Relaxed structures: Cmcm BaZnOS(010) on P4mm BaTiO3(100)

2 cells of BaZnOS(010) on 3 of BaTiO3(100), with [100] along [010]; the film is strained by +1.1% and −0.6% in the plane and −0.3% along its normal. The learned potential PET-MAD placed the film on the substrate, for up to three pairs of terminations. DFT then relaxed up to 6 Å on each side of the interface, with the rest of the substrate held and the rest of the film rigid, and the same atoms of each slab alone.

The interface (27 Ba, 57 O, 12 S, 15 Ti and 12 Zn atoms), relaxed in r2SCAN+rVV10:
123
Lattice="3.9762 0 0 0 12.1137 0 0 0 51.2" pbc="T T F"
Ba 0.01 0.02 6.735
O 1.981 1.968 6.689
Ba 0.01 4.058 6.735
O 1.981 6.006 6.689
Ba 0.01 8.096 6.735
O 1.981 10.044 6.689
O 3.968 1.98 8.6
Ti 2.004 2.074 8.582
O 1.986 3.969 8.592
O 3.968 6.018 8.6
Ti 2.004 6.112 8.582
O 1.986 8.007 8.592
O 3.968 10.056 8.6
Ti 2.004 10.15 8.582
O 1.986 12.045 8.592
Ba 0.004 0.014 10.64
O 1.986 1.972 10.63
Ba 0.004 4.052 10.64
O 1.986 6.01 10.63
Ba 0.004 8.089 10.64
O 1.986 10.048 10.63
O 0 1.974 12.6
Ti 1.988 2.087 12.6
O 1.988 3.953 12.6
O 0 6.012 12.6
Ti 1.988 6.125 12.6
O 1.988 7.991 12.6
O 0 10.05 12.6
Ti 1.988 10.163 12.6
O 1.988 12.029 12.6
Ba 0 0.013 14.588
O 1.988 1.974 14.588
Ba 0 4.051 14.588
O 1.988 6.012 14.588
Ba 0 8.088 14.588
O 1.988 10.05 14.588
O 0 1.974 16.576
Ti 1.988 2.087 16.576
O 1.988 3.953 16.576
O 0 6.012 16.576
Ti 1.988 6.125 16.576
O 1.988 7.991 16.576
O 0 10.05 16.576
Ti 1.988 10.163 16.576
O 1.988 12.029 16.576
Ba 0 0.013 18.564
O 1.988 1.974 18.564
Ba 0 4.051 18.564
O 1.988 6.012 18.564
Ba 0 8.088 18.564
O 1.988 10.05 18.564
O 0.027 1.971 20.521
Ti 1.93 2.108 20.488
O 1.999 3.943 20.538
O 2.003 11.988 20.548
O 0.045 6.032 20.564
Ti 1.934 6.176 20.583
O 2.013 8.007 20.56
O 0.051 10.025 20.58
Ti 1.922 10.13 20.558
O 1.978 1.943 22.467
Ba 3.959 4.09 22.541
Ba 3.953 12.099 22.512
O 2.023 6.074 22.565
O 2.032 9.989 22.599
Ba 3.964 8.075 22.766
Ti 1.903 2.083 24.292
O 2.024 3.859 24.306
O 2.01 12.103 24.326
O 0.098 5.897 24.533
Ti 1.913 10.338 24.508
Ti 1.902 6.014 24.558
O 0.107 10.091 24.576
O 0.064 1.939 24.675
O 2.049 7.794 24.934
S 2.135 4.949 26.947
S 2.153 10.941 27.005
Ba 2.159 7.942 27.815
Ba 2.167 1.892 27.997
Zn 0.152 4.944 28.05
Zn 0.167 10.965 28.088
O 0.161 0.433 29.279
O 0.152 3.377 29.274
O 0.154 6.47 29.3
O 0.162 9.45 29.335
Zn 0.163 1.904 30.591
Ba 2.143 4.961 30.648
Zn 0.161 7.949 30.576
Ba 2.15 10.939 30.666
S 2.149 1.899 31.77
S 2.148 7.944 31.799
S 0.16 4.921 33.221
S 0.16 10.978 33.221
Ba 0.16 1.891 34.333
Ba 0.16 7.948 34.333
Zn 2.148 4.92 34.428
Zn 2.148 10.977 34.428
O 2.15 0.373 35.7
O 2.146 3.404 35.691
O 2.15 6.43 35.7
O 2.146 9.461 35.691
Zn 2.148 1.892 36.961
Zn 2.148 7.949 36.961
Ba 0.16 4.92 37.056
Ba 0.16 10.977 37.056
S 0.16 1.893 38.169
S 0.16 7.949 38.169
S 2.148 4.921 39.621
S 2.148 10.978 39.621
Ba 2.152 1.895 40.759
Zn 0.16 4.921 40.801
Ba 2.152 7.951 40.759
Zn 0.16 10.978 40.801
O 0.159 0.347 42.1
O 0.154 3.433 42.09
O 0.159 6.404 42.1
O 0.154 9.489 42.09
Zn 0.157 1.892 43.386
Ba 2.15 4.918 43.37
Zn 0.157 7.949 43.386
Ba 2.15 10.975 43.37
S 2.147 1.893 44.537
S 2.147 7.95 44.537

The strained slab of Cmcm BaZnOS(010) alone (12 Ba, 12 O, 12 S and 12 Zn atoms), relaxed in r2SCAN+rVV10:
48
Lattice="3.9762 0 0 0 12.1137 0 0 0 30.72" pbc="T T F"
S 2.153 4.919 6.523
S 2.153 10.975 6.523
Ba 2.154 1.89 7.686
Zn 0.165 4.919 7.667
Ba 2.154 7.947 7.687
Zn 0.165 10.976 7.667
O 0.164 0.412 8.96
O 0.165 3.373 8.963
O 0.164 6.468 8.96
O 0.165 9.43 8.964
Zn 0.165 1.891 10.263
Ba 2.153 4.919 10.291
Zn 0.165 7.948 10.264
Ba 2.153 10.975 10.291
S 2.153 1.89 11.446
S 2.153 7.947 11.446
S 0.165 4.918 12.874
S 0.165 10.975 12.874
Ba 0.166 1.888 13.986
Ba 0.166 7.945 13.986
Zn 2.154 4.917 14.081
Zn 2.154 10.974 14.081
O 2.152 3.401 15.344
O 2.152 9.458 15.344
O 2.155 0.37 15.353
O 2.155 6.427 15.353
Zn 2.154 1.889 16.614
Zn 2.154 7.946 16.614
Ba 0.165 4.917 16.71
Ba 0.165 10.974 16.71
S 0.166 1.889 17.822
S 0.166 7.946 17.822
S 2.154 4.918 19.274
S 2.154 10.975 19.274
Ba 2.157 1.891 20.412
Ba 2.157 7.948 20.412
Zn 0.165 4.918 20.454
Zn 0.165 10.975 20.454
O 0.159 3.43 21.743
O 0.159 9.486 21.743
O 0.164 0.344 21.753
O 0.164 6.401 21.753
Zn 0.163 1.889 23.039
Ba 2.155 4.915 23.023
Zn 0.163 7.946 23.039
Ba 2.155 10.972 23.023
S 2.152 1.89 24.19
S 2.152 7.947 24.19

The interface (27 Ba, 57 O, 12 S, 15 Ti and 12 Zn atoms), relaxed in r2SCAN+rVV10:
123
Lattice="3.9762 0 0 0 12.1137 0 0 0 51.84" pbc="T T F"
O 0.096 1.929 6.646
O 0.096 5.967 6.646
O 0.096 10.005 6.646
O 2.035 3.887 6.668
O 2.035 7.925 6.668
O 2.035 11.963 6.668
Ti 1.912 2.096 6.778
Ti 1.912 6.134 6.778
Ti 1.912 10.172 6.778
Ba 3.957 0.009 8.579
Ba 3.957 4.047 8.579
Ba 3.957 8.085 8.579
O 2.011 1.966 8.658
O 2.011 6.004 8.658
O 2.011 10.042 8.658
O 0.048 1.962 10.646
O 2.007 3.935 10.648
O 0.048 6 10.646
O 2.007 7.973 10.648
O 0.048 10.038 10.646
O 2.007 12.011 10.648
Ti 1.919 2.101 10.663
Ti 1.919 6.139 10.663
Ti 1.919 10.177 10.663
Ba 0 0.013 12.632
O 1.988 1.974 12.632
Ba 0 4.051 12.632
O 1.988 6.012 12.632
Ba 0 8.088 12.632
O 1.988 10.05 12.632
O 0 1.974 14.62
Ti 1.988 2.087 14.62
O 1.988 3.953 14.62
O 0 6.012 14.62
Ti 1.988 6.125 14.62
O 1.988 7.991 14.62
O 0 10.05 14.62
Ti 1.988 10.163 14.62
O 1.988 12.029 14.62
Ba 0 0.013 16.608
O 1.988 1.974 16.608
Ba 0 4.051 16.608
O 1.988 6.012 16.608
Ba 0 8.088 16.608
O 1.988 10.05 16.608
O 0 1.974 18.596
Ti 1.988 2.087 18.596
O 1.988 3.953 18.596
O 0 6.012 18.596
Ti 1.988 6.125 18.596
O 1.988 7.991 18.596
O 0 10.05 18.596
Ti 1.988 10.163 18.596
O 1.988 12.029 18.596
O 1.989 1.966 20.539
Ba 0 4.067 20.548
Ba 0.001 12.106 20.549
O 1.99 6.034 20.592
Ba 0 8.086 20.586
O 1.988 10.035 20.588
O 0.002 1.989 22.534
Ti 1.991 2.075 22.552
O 1.991 3.981 22.558
O 0.007 6.024 22.634
O 3.974 10.055 22.637
Ti 1.993 10.152 22.65
O 1.989 12.042 22.566
Ti 1.979 6.1 22.653
O 1.989 8.008 22.684
Ba 0.005 0.075 24.438
O 1.991 1.97 24.41
Ba 0 3.99 24.434
O 1.993 5.916 24.561
Ba 3.974 8.092 24.553
O 1.987 10.145 24.569
S 1.963 1.979 27.522
S 1.966 8.029 27.543
Ba 1.966 5.018 28.636
Ba 1.965 11.046 28.627
Zn 3.952 1.976 28.674
Zn 3.954 8.031 28.688
O 3.953 0.417 29.932
O 3.953 3.529 29.941
O 3.954 6.482 29.947
O 3.954 9.579 29.945
Zn 3.954 5 31.247
Zn 3.953 11.063 31.242
Ba 1.965 1.975 31.276
Ba 1.966 8.033 31.296
S 1.966 5.004 32.433
S 1.965 11.062 32.43
S 3.954 1.976 33.865
S 3.954 8.033 33.865
Ba 3.954 5.003 34.978
Ba 3.954 11.06 34.978
Zn 1.966 1.976 35.073
Zn 1.966 8.032 35.073
O 1.964 0.459 36.336
O 1.967 3.485 36.345
O 1.964 6.516 36.336
O 1.967 9.542 36.345
Zn 1.966 5.004 37.605
Zn 1.966 11.061 37.605
Ba 3.954 1.975 37.701
Ba 3.954 8.032 37.701
S 3.954 5.004 38.814
S 3.954 11.061 38.814
S 1.966 1.976 40.266
S 1.966 8.033 40.266
Zn 3.953 1.976 41.446
Ba 1.969 5.006 41.404
Zn 3.953 8.033 41.446
Ba 1.969 11.063 41.404
O 3.947 0.488 42.734
O 3.952 3.459 42.744
O 3.947 6.545 42.734
O 3.952 9.516 42.744
Ba 1.967 1.973 44.015
Zn 3.951 5.004 44.03
Ba 1.967 8.03 44.015
Zn 3.951 11.061 44.03
S 1.964 5.005 45.181
S 1.964 11.062 45.181
